Relaxed crystal structures

FeCoAl (P3m1), relaxed in r2SCAN:
{"group": "P3m1", "cell": {"a": 4.013, "c": 5.002}, "sites": [["Fe", "1a", 0, 0, 0], ["Fe", "1b", "1/3", "2/3", 0.1736], ["Co", "1a", 0, 0, 0.4982], ["Co", "1c", "2/3", "1/3", 0.846], ["Al", "1b", "1/3", "2/3", 0.6793], ["Al", "1c", "2/3", "1/3", 0.3414]]}

FeAl2Si2 (C2/m), relaxed in r2SCAN:
{"group": "C2/m", "cell": {"a": 8.673, "b": 3.424, "c": 10.131, "beta": 112.24}, "sites": [["Fe", "4i", 0.1967, 0, 0.3121], ["Al", "4i", 0.305, 0, 0.8728], ["Al", "4i", 0.4766, 0, 0.3067], ["Si", "4i", 0.0352, 0, 0.8988], ["Si", "4i", 0.1569, 0, 0.5311]]}

Fe2CoAl4 (I4/mmm), relaxed in r2SCAN:
{"group": "I4/mmm", "cell": {"a": 5.859, "c": 5.498}, "sites": [["Fe", "4c", 0, 0.5, 0], ["Co", "2a", 0, 0, 0], ["Al", "8f", 0.25, 0.25, 0.25]]}

Fe2CoAl4 (I4/mmm), relaxed in r2SCAN:
{"group": "I4/mmm", "cell": {"a": 2.898, "c": 19.883}, "sites": [["Co", "2a", 0, 0, 0], ["Fe", "4e", 0, 0, 0.1429], ["Al", "4e", 0, 0, 0.4285], ["Al", "4e", 0, 0, 0.2943]]}

FeGaAl (I4mm), relaxed in r2SCAN:
{"group": "I4mm", "cell": {"a": 3.069, "c": 8.237}, "sites": [["Fe", "2a", 0, 0, 0], ["Ga", "2a", 0, 0, 0.3421], ["Al", "2a", 0, 0, 0.6576]]}
